Relaxed crystal structures

SrFe12O19 (P63/mmc), relaxed in r2SCAN+U:
{"group": "P6_3/mmc", "cell": {"a": 5.901, "c": 23.041}, "sites": [["Sr", "2c", "1/3", "2/3", 0.25], ["Fe", "2a", 0, 0, 0], ["Fe", "2b", 0, 0, 0.25], ["Fe", "4f", "1/3", "2/3", 0.5272], ["Fe", "4f", "1/3", "2/3", 0.6909], ["Fe", "12k", 0.1688, 0.3376, 0.1092], ["O", "4e", 0, 0, 0.1521], ["O", "4f", "1/3", "2/3", 0.0553], ["O", "6h", 0.8181, 0.6362, 0.25], ["O", "12k", 0.1569, 0.3138, 0.5526], ["O", "12k", 0.4957, 0.9914, 0.1514]]}

SrFe12O19 (P63/mmc), relaxed in r2SCANh:
{"group": "P6_3/mmc", "cell": {"a": 5.865, "c": 22.954}, "sites": [["Sr", "2c", "1/3", "2/3", 0.25], ["Fe", "2a", 0, 0, 0], ["Fe", "2b", 0, 0, 0.25], ["Fe", "4f", "1/3", "2/3", 0.527], ["Fe", "4f", "1/3", "2/3", 0.6909], ["Fe", "12k", 0.1689, 0.3378, 0.1092], ["O", "4e", 0, 0, 0.1518], ["O", "4f", "1/3", "2/3", 0.0552], ["O", "6h", 0.8183, 0.6366, 0.25], ["O", "12k", 0.1572, 0.3144, 0.5524], ["O", "12k", 0.4961, 0.9922, 0.1512]]}
